Relaxed structures from a DFT study of a Ge dangling bond (backed by two Si and one Ge) near the interface of SiO2 on relaxed Si0.25Ge0.75(001)

They can include metastable forms and reference structures, such as a clean host or a free molecule. Learned potentials proposed many of the starting structures, and made any amorphous part.

A reaction's end (Ge70H4O72Si66), relaxed in r2SCAN:
212
Lattice="11.2212 0 0 0 11.2212 0 0.0683 0.5976 30.4881" pbc="T T T"
O 10.57 5.572 0.094
O 11.143 0.32 0.351
O 3.578 11.127 0.44
Ge 6.679 1.178 0.5
Ge 1.672 7.426 0.475
O 5.377 9.303 0.458
Si 4.799 4.82 0.71
Si 6.684 6.384 0.718
Si 0.977 1.49 0.808
Si 10.087 10.377 0.823
Si 9.638 4.499 0.884
Si 5.888 8.373 1.713
Si 2.767 0.38 1.818
Ge 5.675 2.939 1.927
Ge 2.91 5.819 1.864
Ge 8.348 0.191 2.029
Ge 0.104 8.647 1.955
Ge 11.056 3.043 2.099
Ge 8.314 5.754 2.317
Ge 4.179 1.605 3.327
Ge 1.461 4.41 3.327
Ge 4.303 7.266 3.279
Ge 7.052 9.822 3.319
Ge 1.586 10.028 3.31
Ge 9.866 7.274 3.416
Ge 9.717 1.602 3.512
Ge 7.019 4.197 3.586
Ge 0.042 0.14 4.741
Si 2.92 8.625 4.74
Ge 5.592 11.306 4.688
Si 2.833 3.009 4.752
Ge 5.573 5.749 4.786
Ge 0.035 5.787 4.773
Si 8.482 8.615 4.82
Si 8.445 2.946 4.984
Ge 1.442 1.597 6.13
Ge 1.478 7.225 6.118
Ge 7.066 7.17 6.14
Ge 7.005 1.49 6.181
Si 4.181 4.365 6.169
Si 9.867 4.385 6.204
Si 4.234 9.973 6.156
Si 9.861 9.983 6.165
Ge 2.849 0.158 7.544
Ge 5.597 2.96 7.544
Ge 5.637 8.592 7.541
Ge 0.036 2.985 7.571
Ge 2.824 5.774 7.558
Ge 8.463 5.769 7.578
Ge 0.034 8.598 7.553
Ge 8.469 11.349 7.575
Ge 4.213 1.58 9.004
Ge 9.848 1.575 8.993
Ge 7.056 4.331 8.979
Ge 1.447 4.362 9.005
Ge 4.226 7.191 8.977
Ge 9.837 7.204 9.002
Ge 1.454 9.972 8.999
Ge 7.057 9.959 8.991
Si 2.862 2.997 10.395
Si 8.475 2.97 10.381
Ge 5.611 5.74 10.374
Ge 11.219 5.743 10.398
Si 2.858 8.582 10.39
Si 8.439 8.603 10.387
Ge 0.027 11.371 10.418
Ge 5.64 11.376 10.4
Ge 7.032 7.186 11.74
Ge 1.483 1.607 11.784
Ge 7.084 1.599 11.786
Si 9.827 4.331 11.774
Si 4.223 4.356 11.785
Ge 1.454 7.154 11.758
Si 4.24 9.961 11.754
Si 9.805 9.966 11.755
Ge 8.43 5.751 13.12
Ge 11.175 8.533 13.091
Ge 0.057 3.017 13.194
Ge 5.677 3.042 13.185
Ge 2.821 5.704 13.206
Ge 5.586 8.557 13.171
Ge 2.91 11.38 13.156
Ge 8.481 11.387 13.2
Ge 1.38 9.957 14.414
Ge 4.338 1.599 14.604
Ge 9.866 1.64 14.622
Ge 9.85 7.064 14.568
Ge 4.136 7.179 14.627
Ge 7.094 9.887 14.564
Ge 1.438 4.352 14.745
Ge 7.021 4.496 14.675
Si 2.615 8.549 15.901
Si 8.502 8.497 15.927
Si 8.725 3.33 15.956
Ge 5.667 11.228 15.988
Ge 0.066 11.347 15.95
Si 2.863 2.857 16.06
Ge 5.561 5.92 16.142
Ge 11.154 5.71 16.201
H 7.596 2.143 16.276
Si 2.004 0.855 17.147
Si 10.302 9.489 17.09
Ge 3.68 10.31 17.058
Si 0.792 7.778 17.24
Si 4.25 4.298 17.38
Si 7.075 7.349 17.439
Si 7.036 1.313 17.468
Ge 10.219 3.897 17.775
O 8.398 0.86 18.26
O 7.756 6.217 18.367
O 3.301 5.068 18.522
O 6.51 8.512 18.474
H 3.939 9.961 18.52
Si 5.513 2.687 18.582
O 9.899 9.921 18.637
O 1.838 0.797 18.808
O 1.016 7.717 18.891
O 4.333 1.63 19.011
Si 8.932 5.446 19.187
Si 9.021 11.054 19.374
Si 2.89 1.596 19.745
O 0.908 5.257 19.706
Si 2.381 4.63 19.788
O 9.939 6.621 19.752
O 2.235 3.049 19.871
O 6.244 3.185 19.93
Si 0.31 6.738 19.976
Si 6.666 9.134 19.964
O 7.707 10.369 20.033
O 9.972 0.607 20.449
O 8.18 4.838 20.522
O 5.223 9.676 20.498
Si 6.742 4.286 20.995
O 5.603 5.438 21.043
O 7.17 8.001 21.021
O 3.164 1.005 21.206
O 3.013 5.097 21.188
O 3.967 7.503 21.273
O 0.646 7.217 21.481
Si 4.243 5.972 21.716
Si 4.426 8.981 21.74
Si 10.551 11.46 21.934
O 3.137 9.825 22.204
O 10.01 9.956 22.156
O 0.938 11.418 22.194
O 6.856 3.512 22.398
Si 2.549 11.331 22.39
Si 6.944 7.977 22.628
O 5.541 8.768 22.926
O 9.909 1.255 23.006
Si 0.509 6.943 23.065
O 6.902 6.459 23.167
O 4.245 5.837 23.329
O 11.017 5.528 23.378
O 8.149 8.656 23.416
Si 9.659 9.16 23.506
O 10.779 8.045 23.747
O 3.088 0.637 23.824
O 1.948 7.01 23.781
Si 6.574 3.052 23.913
O 5.19 2.236 24.053
O 7.72 1.999 24.346
Si 9.333 1.973 24.333
O 9.837 3.485 24.312
Si 3.214 6.312 24.487
Si 10.137 5.015 24.635
Si 7.177 5.92 24.675
O 6.584 4.412 24.816
O 9.659 10.125 24.765
Si 4.081 1.387 24.868
O 8.779 5.863 24.858
O 2.785 5.017 25.337
O 3.924 7.393 25.451
O 9.84 1.262 25.7
O 3.186 2.443 25.69
O 6.519 6.987 25.715
O 4.769 11.592 25.945
O 10.984 5.13 26
Si 10.234 10.943 25.993
O 0.626 10.793 26.105
Si 3.215 3.885 26.397
Si 5.186 7.598 26.444
O 5.227 9.166 26.866
O 4.655 4.204 27.053
Si 4.518 10.593 27.211
O 9.588 10.328 27.346
O 2.911 10.442 27.368
Si 1.43 11.039 27.496
O 2.189 3.859 27.62
Si 10.736 5.084 27.588
O 1.332 1.39 27.809
O 5.002 6.721 27.796
O 9.231 5.591 27.934
O 10.946 3.568 28.165
Si 5.237 5.167 28.207
O 6.801 4.767 28.322
O 0.582 6.109 28.262
Si 1.184 2.879 28.393
O 5.046 11.175 28.649
Si 10.301 9.768 28.686
O 0.642 10.238 28.665
O 10.339 8.168 28.857
Si 8.073 5.44 29.05
Si 0.177 7.093 29.49
O 4.521 4.958 29.643
H 7.435 2.325 29.744
O 7.537 6.84 29.723
O 9.494 10.4 29.93
O 1.578 2.846 29.952
O 8.669 4.484 30.237
Si 5.104 11.346 30.286
H 2.746 9.046 30.437

A reaction's end (Ge70H4O72Si66), relaxed in r2SCAN:
212
Lattice="11.2212 0 0 0 11.2212 0 0.0683 0.5976 30.4881" pbc="T T T"
O 10.576 5.572 0.101
O 11.146 0.32 0.351
O 3.581 11.126 0.441
Ge 6.681 1.177 0.497
Ge 1.675 7.426 0.473
O 5.381 9.303 0.456
Si 4.8 4.82 0.708
Si 6.685 6.383 0.718
Si 0.98 1.49 0.808
Si 10.09 10.376 0.822
Si 9.64 4.498 0.886
Si 5.89 8.373 1.71
Si 2.768 0.379 1.818
Ge 5.677 2.939 1.924
Ge 2.911 5.818 1.862
Ge 8.35 0.19 2.025
Ge 0.107 8.647 1.953
Ge 11.058 3.041 2.1
Ge 8.315 5.753 2.318
Ge 4.181 1.606 3.324
Ge 1.464 4.41 3.324
Ge 4.304 7.266 3.276
Ge 7.054 9.822 3.316
Ge 1.588 10.027 3.309
Ge 9.868 7.274 3.413
Ge 9.719 1.597 3.508
Ge 7.018 4.195 3.584
Ge 0.043 0.137 4.74
Si 2.835 3.009 4.749
Si 2.922 8.623 4.737
Ge 5.595 11.307 4.683
Ge 5.573 5.748 4.785
Ge 0.037 5.786 4.769
Si 8.484 8.614 4.818
Si 8.446 2.94 4.979
Ge 1.444 1.596 6.126
Ge 1.481 7.224 6.115
Ge 7.067 7.169 6.136
Si 4.237 9.973 6.149
Ge 7.006 1.488 6.18
Si 4.181 4.366 6.169
Si 9.868 4.378 6.193
Si 9.862 9.98 6.165
Ge 2.853 0.157 7.536
Ge 5.6 2.962 7.541
Ge 5.637 8.594 7.535
Ge 0.037 2.984 7.562
Ge 2.825 5.775 7.56
Ge 8.463 5.758 7.564
Ge 0.035 8.593 7.551
Ge 8.468 11.344 7.574
Ge 4.218 1.578 8.995
Ge 9.847 1.576 8.983
Ge 7.053 4.336 8.98
Ge 1.442 4.362 9.001
Ge 4.228 7.197 8.974
Ge 9.837 7.184 8.986
Ge 1.462 9.971 8.99
Ge 7.057 9.951 8.993
Si 2.869 3.003 10.38
Si 8.476 2.97 10.374
Ge 11.215 5.74 10.402
Ge 5.613 5.754 10.377
Si 2.859 8.585 10.389
Si 8.433 8.564 10.369
Ge 0.029 11.373 10.4
Ge 5.639 11.376 10.4
Si 9.821 9.922 11.7
Ge 1.498 1.604 11.763
Ge 7.081 1.611 11.781
Si 9.807 4.333 11.78
Si 4.22 4.369 11.773
Ge 1.456 7.151 11.756
Ge 7.036 7.176 11.773
Si 4.241 9.961 11.757
Ge 11.176 8.524 13.088
Ge 8.448 11.293 13.115
Ge 0.098 3.059 13.17
Ge 5.663 3.062 13.176
Ge 2.82 5.71 13.21
Ge 8.421 5.73 13.169
Ge 5.585 8.569 13.191
Ge 2.913 11.387 13.155
Ge 10.083 1.366 14.386
Ge 1.4 9.939 14.406
Ge 4.332 1.622 14.584
Ge 9.845 7.079 14.58
Ge 4.116 7.202 14.638
Ge 7.076 9.914 14.598
Ge 6.949 4.516 14.714
Ge 1.432 4.384 14.776
H 9.026 2.401 15.184
Si 8.496 8.514 15.935
Si 2.651 8.599 15.933
Ge 0.117 11.297 15.994
Ge 5.761 11.397 15.996
Si 2.874 2.886 16.053
Ge 11.15 5.763 16.22
Ge 5.521 5.959 16.166
Si 8.326 3.332 16.289
Ge 3.78 10.377 17.034
Si 2.057 0.877 17.137
Si 10.295 9.474 17.123
Si 0.82 7.798 17.259
Si 7.198 1.578 17.369
Si 4.254 4.305 17.408
Si 7.062 7.376 17.451
Ge 10.18 3.948 17.71
O 8.412 0.888 18.268
O 7.745 6.25 18.383
O 3.287 5.072 18.535
O 6.502 8.544 18.478
H 3.988 10.014 18.5
Si 5.525 2.665 18.579
O 9.886 9.934 18.652
O 1.844 0.801 18.789
O 1.024 7.707 18.911
O 4.331 1.61 18.982
Si 8.92 5.449 19.179
Si 9.005 11.085 19.375
Si 2.901 1.586 19.738
O 0.903 5.241 19.726
Si 2.379 4.621 19.805
O 9.937 6.608 19.76
O 2.249 3.038 19.882
O 6.177 3.165 19.973
Si 0.308 6.724 19.987
Si 6.66 9.161 19.971
O 7.703 10.389 20.049
O 9.971 0.616 20.459
O 8.163 4.809 20.492
O 5.211 9.687 20.509
Si 6.726 4.277 20.996
O 7.162 8.016 21.02
O 5.607 5.448 21.054
O 3.175 0.98 21.192
O 3.015 5.091 21.203
O 3.959 7.504 21.272
O 0.641 7.209 21.49
Si 4.242 5.977 21.721
Si 4.417 8.981 21.745
Si 10.551 11.465 21.938
O 3.126 9.818 22.218
O 10.027 9.955 22.161
O 0.94 11.436 22.195
O 6.871 3.526 22.411
Si 2.549 11.331 22.388
Si 6.94 7.985 22.626
O 5.532 8.764 22.931
O 9.903 1.25 23.018
Si 0.504 6.938 23.073
O 6.913 6.468 23.169
O 4.247 5.849 23.335
O 11.02 5.52 23.384
O 8.142 8.676 23.411
Si 9.658 9.161 23.507
O 3.093 0.646 23.817
O 1.942 7.013 23.793
O 10.765 8.033 23.753
Si 6.576 3.061 23.921
O 5.19 2.248 24.057
Si 9.329 1.971 24.343
O 9.837 3.481 24.325
O 7.717 2.004 24.36
Si 3.212 6.317 24.492
Si 10.138 5.012 24.64
Si 7.181 5.927 24.676
O 6.582 4.422 24.824
O 9.663 10.12 24.771
Si 4.083 1.391 24.866
O 8.782 5.863 24.864
O 2.788 5.018 25.34
O 3.921 7.396 25.461
O 9.835 1.258 25.71
O 3.185 2.442 25.694
O 6.521 6.995 25.715
O 4.769 11.593 25.942
O 10.987 5.129 26.005
Si 10.234 10.941 25.996
O 0.626 10.794 26.11
Si 3.215 3.885 26.398
Si 5.188 7.601 26.447
O 5.229 9.169 26.87
O 4.656 4.204 27.055
Si 4.519 10.596 27.209
O 9.589 10.322 27.349
O 2.912 10.444 27.372
Si 1.431 11.038 27.5
O 2.189 3.859 27.622
Si 10.739 5.082 27.591
O 1.332 1.389 27.817
O 5.008 6.723 27.798
O 9.234 5.591 27.938
O 10.947 3.567 28.171
Si 5.239 5.168 28.207
O 6.803 4.765 28.327
O 0.586 6.106 28.267
Si 1.186 2.879 28.395
O 5.048 11.18 28.648
Si 10.303 9.764 28.688
O 0.644 10.235 28.669
O 10.34 8.165 28.863
Si 8.075 5.438 29.051
Si 0.179 7.091 29.493
O 4.521 4.959 29.643
H 7.439 2.325 29.743
O 7.541 6.839 29.725
O 9.495 10.398 29.931
O 1.583 2.849 29.955
O 8.672 4.484 30.24
Si 5.106 11.346 30.283
H 2.75 9.047 30.439

A reaction's end (Ge70H4O72Si66), relaxed in r2SCAN:
212
Lattice="11.2212 0 0 0 11.2212 0 0.0683 0.5976 30.4881" pbc="T T T"
O 10.581 5.561 0.104
O 11.144 0.32 0.351
O 3.579 11.128 0.439
Ge 6.68 1.176 0.501
Ge 1.676 7.424 0.481
O 5.376 9.302 0.46
Si 4.8 4.821 0.71
Si 6.685 6.383 0.721
Si 0.976 1.49 0.812
Si 10.089 10.376 0.823
Si 9.64 4.493 0.89
Si 5.888 8.372 1.714
Si 2.767 0.379 1.818
Ge 5.675 2.939 1.927
Ge 2.912 5.816 1.868
Ge 8.349 0.189 2.03
Ge 0.104 8.647 1.956
Ge 11.055 3.038 2.108
Ge 8.315 5.751 2.32
Ge 4.178 1.606 3.327
Ge 1.461 4.409 3.329
Ge 4.304 7.264 3.282
Ge 7.052 9.822 3.32
Ge 1.586 10.028 3.312
Ge 9.866 7.273 3.417
Ge 9.715 1.597 3.517
Ge 7.017 4.194 3.587
Ge 0.042 0.136 4.745
Si 2.919 8.623 4.742
Ge 5.591 11.307 4.687
Si 2.832 3.008 4.754
Ge 5.572 5.747 4.789
Ge 0.034 5.786 4.774
Si 8.482 8.613 4.822
Si 8.441 2.941 4.987
Ge 1.44 1.597 6.131
Ge 1.477 7.225 6.121
Ge 7.066 7.17 6.141
Ge 7 1.488 6.188
Si 4.179 4.364 6.172
Si 9.864 4.382 6.201
Si 4.234 9.974 6.154
Si 9.86 9.981 6.17
Ge 2.849 0.158 7.543
Ge 5.636 8.594 7.538
Ge 0.032 2.984 7.569
Ge 5.591 2.96 7.552
Ge 2.823 5.773 7.562
Ge 8.462 5.766 7.577
Ge 0.032 8.595 7.558
Ge 8.466 11.345 7.58
Ge 4.207 1.579 9.01
Ge 9.844 1.576 8.992
Ge 7.053 4.333 8.982
Ge 1.441 4.361 9.004
Ge 4.226 7.196 8.974
Ge 9.835 7.197 9.004
Ge 1.456 9.974 8.998
Ge 7.055 9.952 8.998
Si 2.846 2.996 10.398
Si 8.471 2.969 10.381
Ge 11.217 5.74 10.403
Ge 5.612 5.752 10.375
Si 2.859 8.585 10.389
Si 8.437 8.588 10.393
Ge 0.026 11.375 10.413
Ge 5.64 11.377 10.403
Si 9.808 9.961 11.74
Ge 1.465 1.611 11.796
Ge 7.085 1.599 11.789
Si 9.821 4.328 11.778
Si 4.214 4.367 11.767
Ge 1.453 7.157 11.756
Ge 7.031 7.18 11.767
Si 4.239 9.962 11.756
Ge 8.423 5.724 13.143
Ge 11.182 8.544 13.087
Ge 11.243 3.007 13.217
Ge 5.658 3.054 13.16
Ge 2.827 5.715 13.203
Ge 5.59 8.571 13.187
Ge 2.907 11.386 13.151
Ge 8.486 11.366 13.184
Ge 1.391 9.958 14.418
Ge 4.341 1.607 14.578
Ge 9.843 1.601 14.636
Ge 9.836 7.088 14.552
Ge 4.141 7.186 14.633
Ge 7.087 9.919 14.578
Ge 1.449 4.341 14.728
Ge 6.999 4.461 14.682
Si 8.51 8.527 15.931
Si 2.665 8.595 15.915
Si 2.886 2.872 16.047
Si 8.429 3.022 15.986
Ge 0.085 11.347 15.955
Ge 5.759 11.367 15.997
Ge 11.242 5.818 16.135
Ge 5.566 5.921 16.142
Ge 3.773 10.368 17.03
Si 2.044 0.859 17.126
Si 10.312 9.511 17.11
Si 7.219 1.551 17.338
Si 0.839 7.836 17.256
Si 4.269 4.299 17.386
Si 7.061 7.39 17.429
Ge 9.903 4.21 17.49
H 10.924 3.167 17.971
O 8.428 0.902 18.278
O 7.737 6.278 18.397
Si 5.557 2.67 18.544
O 3.304 5.084 18.508
O 6.493 8.554 18.459
H 3.974 10.012 18.499
O 9.893 9.935 18.651
O 1.868 0.803 18.788
O 1.034 7.712 18.906
O 4.373 1.612 18.982
Si 8.886 5.51 19.232
Si 9.013 11.084 19.375
Si 2.934 1.59 19.723
O 0.897 5.227 19.66
O 2.279 3.046 19.848
Si 2.387 4.629 19.766
O 9.951 6.621 19.77
O 6.241 3.178 19.924
Si 0.331 6.714 19.972
Si 6.657 9.165 19.954
O 7.708 10.386 20.042
O 9.975 0.62 20.459
O 8.165 4.84 20.53
O 5.213 9.696 20.497
Si 6.717 4.273 20.993
O 5.587 5.431 21.036
O 7.152 8.011 20.999
O 3.192 1.002 21.189
O 2.989 5.12 21.172
O 3.968 7.512 21.265
O 0.673 7.169 21.48
Si 4.229 5.979 21.705
Si 4.42 8.992 21.734
Si 10.561 11.468 21.936
O 3.128 9.829 22.2
O 10.052 9.953 22.155
O 0.95 11.455 22.184
O 6.849 3.51 22.397
Si 2.559 11.345 22.377
Si 6.939 7.99 22.609
O 5.537 8.776 22.919
O 9.905 1.243 23.021
Si 0.513 6.912 23.063
O 6.906 6.473 23.154
O 4.236 5.835 23.317
O 11.03 5.493 23.377
O 8.148 8.681 23.381
Si 9.668 9.15 23.491
O 10.758 8.005 23.721
O 3.097 0.645 23.813
O 1.941 7.003 23.798
Si 6.571 3.059 23.917
O 5.186 2.248 24.063
Si 9.328 1.961 24.346
O 9.846 3.467 24.344
O 7.715 2.006 24.351
Si 3.217 6.307 24.487
Si 10.143 5.003 24.638
Si 7.183 5.93 24.662
O 6.58 4.426 24.808
O 8.785 5.858 24.838
O 9.681 10.091 24.767
Si 4.081 1.387 24.87
O 2.799 5.011 25.34
O 3.935 7.39 25.443
O 9.816 1.234 25.71
O 3.18 2.435 25.698
O 6.532 6.999 25.704
O 4.769 11.588 25.942
O 10.986 5.144 26.003
Si 10.234 10.921 25.995
O 0.627 10.794 26.111
Si 3.219 3.878 26.403
Si 5.195 7.598 26.438
O 5.227 9.164 26.866
O 4.661 4.191 27.058
Si 4.518 10.592 27.212
O 9.589 10.3 27.346
O 2.911 10.442 27.372
Si 1.43 11.038 27.503
O 2.192 3.858 27.625
Si 10.739 5.087 27.591
O 1.333 1.389 27.82
O 5.012 6.714 27.784
O 9.235 5.594 27.938
O 10.947 3.569 28.16
Si 5.243 5.162 28.206
O 6.807 4.763 28.324
O 0.587 6.108 28.268
Si 1.184 2.88 28.396
O 5.049 11.174 28.649
Si 10.302 9.758 28.692
O 0.642 10.232 28.669
O 10.34 8.16 28.875
Si 8.076 5.438 29.053
Si 0.183 7.087 29.501
O 4.525 4.962 29.642
H 7.438 2.323 29.745
O 7.538 6.837 29.725
O 9.494 10.401 29.93
O 1.573 2.854 29.957
O 8.673 4.482 30.24
Si 5.105 11.345 30.286
H 2.749 9.044 30.44

A reaction's end (Ge70H4O72Si66), relaxed in r2SCAN:
212
Lattice="11.2212 0 0 0 11.2212 0 0.0683 0.5976 30.4881" pbc="T T T"
O 10.577 5.567 0.108
O 11.147 0.317 0.353
O 3.579 11.124 0.442
Ge 6.68 1.175 0.497
Ge 1.677 7.425 0.479
O 5.378 9.3 0.454
Si 4.801 4.819 0.709
Si 6.686 6.382 0.721
Si 0.98 1.487 0.811
Si 10.091 10.375 0.826
Si 9.639 4.495 0.889
Si 5.888 8.372 1.71
Si 2.768 0.376 1.819
Ge 5.676 2.937 1.925
Ge 2.913 5.815 1.864
Ge 8.349 0.19 2.027
Ge 0.107 8.645 1.957
Ge 11.056 3.037 2.103
Ge 8.314 5.75 2.321
Ge 4.181 1.603 3.325
Ge 1.464 4.406 3.323
Ge 4.304 7.263 3.279
Ge 7.053 9.82 3.315
Ge 1.588 10.025 3.312
Ge 9.868 7.271 3.415
Ge 9.716 1.596 3.513
Ge 7.018 4.191 3.586
Ge 0.042 0.134 4.741
Si 2.834 3.006 4.748
Si 2.921 8.62 4.74
Ge 5.594 11.304 4.682
Ge 5.573 5.745 4.785
Ge 0.038 5.782 4.768
Si 8.483 8.612 4.816
Si 8.443 2.939 4.985
Ge 1.443 1.593 6.125
Ge 1.478 7.22 6.117
Ge 7.069 7.167 6.135
Si 4.237 9.97 6.149
Ge 7.002 1.484 6.184
Si 4.18 4.361 6.167
Si 9.87 4.379 6.194
Si 9.859 9.979 6.165
Ge 2.852 0.154 7.535
Ge 5.592 2.956 7.545
Ge 5.641 8.592 7.533
Ge 0.035 2.979 7.561
Ge 2.825 5.77 7.556
Ge 8.471 5.764 7.564
Ge 0.03 8.59 7.551
Ge 8.466 11.341 7.578
Ge 4.208 1.571 9.004
Ge 9.847 1.572 8.986
Ge 7.066 4.328 8.963
Ge 1.442 4.356 8.996
Ge 4.231 7.192 8.965
Ge 9.832 7.197 9
Ge 7.056 9.948 8.998
Ge 1.458 9.967 8.986
Ge 5.637 5.753 10.35
Si 2.848 2.99 10.389
Si 8.471 2.964 10.374
Ge 11.216 5.734 10.39
Si 2.864 8.584 10.378
Si 8.435 8.585 10.397
Ge 0.023 11.359 10.401
Ge 5.64 11.373 10.402
Si 4.257 4.349 11.727
Ge 1.452 7.154 11.735
Si 9.808 9.956 11.744
Ge 1.469 1.588 11.78
Ge 7.091 1.591 11.785
Si 9.808 4.34 11.766
Ge 7.03 7.175 11.772
Si 4.237 9.957 11.754
Ge 2.895 5.734 13.132
Ge 11.194 8.54 13.084
Ge 11.183 2.952 13.178
Ge 5.678 3.052 13.159
Ge 8.409 5.714 13.157
Ge 5.58 8.568 13.191
Ge 2.907 11.376 13.158
Ge 8.487 11.365 13.191
Ge 1.379 9.959 14.428
Ge 1.638 4.137 14.507
Ge 9.818 7.11 14.542
Ge 4.373 1.582 14.569
Ge 7.074 9.923 14.581
Ge 9.792 1.621 14.676
Ge 7.01 4.44 14.71
Ge 4.135 7.183 14.651
H 1.033 5.277 15.568
Si 8.496 8.54 15.932
Si 2.631 8.581 15.928
Ge 0.068 11.367 15.946
Ge 5.766 11.363 16.02
Si 2.934 2.825 16.064
Si 8.485 3.106 16.076
Ge 5.576 5.92 16.141
Ge 10.903 5.918 16.406
Ge 3.763 10.351 17.035
Si 2.027 0.838 17.131
Si 10.286 9.551 17.117
Si 7.223 1.589 17.339
Si 0.796 7.89 17.316
Si 4.275 4.314 17.39
Si 7.077 7.373 17.444
Ge 10.156 3.923 17.698
O 8.398 0.923 18.308
O 7.753 6.251 18.388
O 3.299 5.102 18.495
O 6.51 8.543 18.467
H 3.966 9.993 18.503
Si 5.542 2.675 18.554
O 9.867 9.966 18.655
O 1.853 0.798 18.788
O 4.35 1.608 18.954
O 1.007 7.781 18.961
Si 8.924 5.446 19.183
Si 8.99 11.106 19.396
Si 2.919 1.599 19.713
O 0.93 5.281 19.693
O 2.268 3.057 19.818
Si 2.397 4.641 19.766
O 9.943 6.601 19.77
O 6.176 3.175 19.957
Si 0.312 6.745 20.003
Si 6.659 9.157 19.963
O 7.695 10.39 20.063
O 9.959 0.629 20.481
O 8.167 4.803 20.493
O 5.207 9.679 20.491
Si 6.725 4.277 20.99
O 7.156 8.009 21.011
O 5.616 5.458 21.053
O 3.185 1.018 21.181
O 3.032 5.085 21.174
O 3.95 7.506 21.272
O 0.64 7.204 21.512
Si 4.244 5.978 21.713
Si 4.413 8.986 21.732
Si 10.559 11.473 21.949
O 3.128 9.839 22.192
O 10.057 9.957 22.174
O 0.951 11.462 22.181
O 6.863 3.522 22.403
Si 2.559 11.354 22.369
Si 6.937 7.99 22.619
O 5.528 8.77 22.919
O 9.915 1.247 23.041
Si 0.5 6.934 23.093
O 6.911 6.477 23.173
O 4.236 5.843 23.326
O 11.022 5.511 23.396
O 8.141 8.69 23.392
Si 9.659 9.162 23.512
O 3.1 0.652 23.806
O 1.938 7.015 23.81
O 10.753 8.024 23.77
Si 6.575 3.064 23.917
O 5.189 2.254 24.06
O 9.836 3.478 24.347
O 7.714 2.006 24.356
Si 9.326 1.969 24.357
Si 3.214 6.314 24.493
Si 10.138 5.01 24.653
Si 7.183 5.931 24.678
O 6.583 4.426 24.818
O 9.65 10.117 24.779
Si 4.083 1.392 24.864
O 8.783 5.865 24.868
O 2.793 5.014 25.342
O 3.93 7.392 25.456
O 9.817 1.253 25.728
O 3.182 2.438 25.696
O 6.527 6.998 25.721
O 4.767 11.591 25.938
O 10.99 5.134 26.014
Si 10.223 10.936 26.005
O 0.616 10.794 26.112
Si 3.217 3.881 26.401
Si 5.191 7.6 26.448
O 5.226 9.168 26.872
O 4.658 4.198 27.057
Si 4.515 10.596 27.207
O 9.582 10.312 27.357
O 2.908 10.443 27.366
Si 1.426 11.037 27.499
O 2.19 3.856 27.624
Si 10.741 5.083 27.6
O 1.33 1.387 27.819
O 5.006 6.72 27.798
O 9.237 5.593 27.944
O 10.948 3.567 28.177
Si 5.24 5.165 28.207
O 6.805 4.766 28.326
O 0.59 6.105 28.276
Si 1.187 2.877 28.398
O 5.042 11.18 28.647
Si 10.302 9.76 28.695
O 0.642 10.232 28.67
O 10.34 8.161 28.872
Si 8.075 5.439 29.054
Si 0.181 7.088 29.502
O 4.524 4.956 29.644
H 7.437 2.323 29.742
O 7.54 6.839 29.727
O 9.495 10.395 29.937
O 1.584 2.845 29.958
O 8.669 4.483 30.243
Si 5.103 11.344 30.282
H 2.75 9.044 30.441
